Relaxed structures: P63/mmc LaSeF(10-12) on P4mm BaTiO3(110)

1 cell of LaSeF(10-12) on 2 of BaTiO3(110), with [1-210] along [001]; the film is strained by +2.6% and −4.0% in the plane and +1.2% along its normal. The learned potential PET-MAD placed the film on the substrate, for up to three pairs of terminations. DFT then relaxed up to 6 Å on each side of the interface, with the rest of the substrate held and the rest of the film rigid, and the same atoms of each slab alone.

The interface (14 Ba, 14 F, 14 La, 42 O, 14 Se and 14 Ti atoms), relaxed in r2SCAN+rVV10:
112
Lattice="4.0379 0 0 0 11.2463 0 0 0 51.84" pbc="T T F"
O 1.973 1.396 6.592
O 1.973 7.019 6.592
Ba 4.036 5.618 7.614
Ba 4.036 11.241 7.614
O 3.964 2.929 7.775
O 3.964 8.552 7.775
Ti 2.059 2.592 7.856
Ti 2.059 8.215 7.856
O 1.956 4.353 9.099
O 1.956 9.976 9.099
O 1.985 1.456 9.263
O 1.985 7.079 9.263
Ba 0.016 2.79 10.612
Ti 2.103 5.542 10.569
O 3.947 5.612 10.567
Ba 0.016 8.413 10.612
Ti 2.103 11.165 10.569
O 3.947 11.236 10.567
O 1.974 1.406 11.995
O 1.974 4.217 11.995
O 1.974 7.029 11.995
O 1.974 9.841 11.995
Ba 0.013 0 13.401
Ti 2.087 2.812 13.401
O 3.953 2.812 13.401
Ba 0.013 5.623 13.401
Ti 2.087 8.435 13.401
O 3.953 8.435 13.401
O 1.974 1.406 14.806
O 1.974 4.217 14.806
O 1.974 7.029 14.806
O 1.974 9.841 14.806
Ti 2.087 0 16.212
O 3.953 0 16.212
Ba 0.013 2.812 16.212
Ti 2.087 5.623 16.212
O 3.953 5.623 16.212
Ba 0.013 8.435 16.212
O 1.974 1.406 17.618
O 1.974 4.217 17.618
O 1.974 7.029 17.618
O 1.974 9.841 17.618
Ba 0.013 0 19.024
Ti 2.087 2.812 19.024
O 3.953 2.812 19.024
Ba 0.013 5.623 19.024
Ti 2.087 8.435 19.024
O 3.953 8.435 19.024
O 1.968 1.461 20.413
O 1.967 7.053 20.405
O 1.978 4.254 20.452
O 1.972 9.846 20.475
O 3.923 0.011 21.84
Ba 0.015 2.787 21.789
Ti 2.104 5.602 21.797
O 3.946 5.666 21.826
Ba 0.021 8.48 21.812
Ti 2.11 11.194 21.925
O 1.966 1.455 23.201
O 1.997 7.162 23.154
O 1.953 4.4 23.303
O 1.925 9.99 23.382
Ti 2.087 2.729 24.471
O 3.949 2.95 24.488
Ti 2.11 8.357 24.525
O 3.922 8.57 24.643
Ba 4.027 5.646 24.66
Ba 4.034 0.099 25.402
O 1.935 7.022 25.803
O 1.956 1.836 26.004
F 3.983 1.354 27.698
Se 3.984 4.582 27.842
Se 1.976 10.09 27.856
La 1.968 6.842 28.028
La 1.964 2.202 28.429
F 3.987 7.829 28.577
La 3.987 9.636 30.216
F 1.966 4.068 30.258
Se 3.985 1.603 30.839
Se 1.967 7.237 30.985
F 1.968 10.45 31.172
La 3.985 4.754 31.346
La 1.964 0.777 33.091
F 3.985 6.442 33.133
Se 1.967 4.035 33.584
Se 3.986 9.659 33.586
F 3.985 1.626 34.028
La 1.968 7.292 34.074
La 3.983 3.26 35.846
F 1.966 8.924 35.888
Se 1.967 0.895 36.34
Se 3.986 6.517 36.338
F 1.966 4.109 36.783
La 3.987 9.774 36.829
F 3.985 0.16 38.642
La 1.964 5.742 38.6
Se 3.986 3.377 39.095
Se 1.967 9 39.093
F 3.985 6.591 39.537
La 1.968 1.01 39.583
F 1.969 2.63 41.322
La 3.985 8.313 41.374
Se 1.962 5.883 41.822
Se 3.986 0.221 41.855
La 3.99 3.354 42.417
F 1.967 9.114 42.372
La 1.966 10.943 44.194
F 3.988 5.073 44.31
Se 1.97 2.729 44.491
La 1.968 6.114 44.679
Se 3.983 8.268 44.719
F 3.988 0.067 45.261

The strained slab of P63/mmc LaSeF(10-12) alone (14 F, 14 La and 14 Se atoms), relaxed in r2SCAN+rVV10:
42
Lattice="4.0379 0 0 0 11.2463 0 0 0 32" pbc="T T F"
F 3.982 1.731 7.061
Se 3.982 4.765 7.649
La 1.963 6.944 7.647
Se 1.962 10.312 7.83
F 3.982 7.983 7.979
La 1.963 2.118 8.142
La 3.982 9.666 9.925
F 1.963 3.927 9.97
Se 3.982 1.563 10.469
Se 1.963 7.158 10.509
La 3.982 4.721 10.973
F 1.963 10.409 10.996
La 1.962 0.772 12.755
F 3.983 6.437 12.798
Se 1.964 4.03 13.248
Se 3.983 9.654 13.25
F 3.982 1.621 13.693
La 1.965 7.286 13.738
La 3.981 3.254 15.51
F 1.964 8.919 15.552
Se 1.964 0.89 16.005
Se 3.983 6.512 16.003
F 1.963 4.103 16.447
La 3.984 9.769 16.493
F 3.983 0.155 18.307
La 1.962 5.737 18.264
Se 3.983 3.372 18.759
Se 1.964 8.994 18.757
La 1.965 1.005 19.247
F 3.982 6.586 19.201
F 1.967 2.624 20.987
La 3.982 8.307 21.038
Se 3.984 0.215 21.519
Se 1.959 5.877 21.486
F 1.965 9.108 22.036
La 3.987 3.349 22.081
La 1.963 10.937 23.858
F 3.985 5.067 23.974
Se 1.967 2.723 24.155
La 1.965 6.109 24.343
Se 3.98 8.263 24.383
F 3.985 0.062 24.925
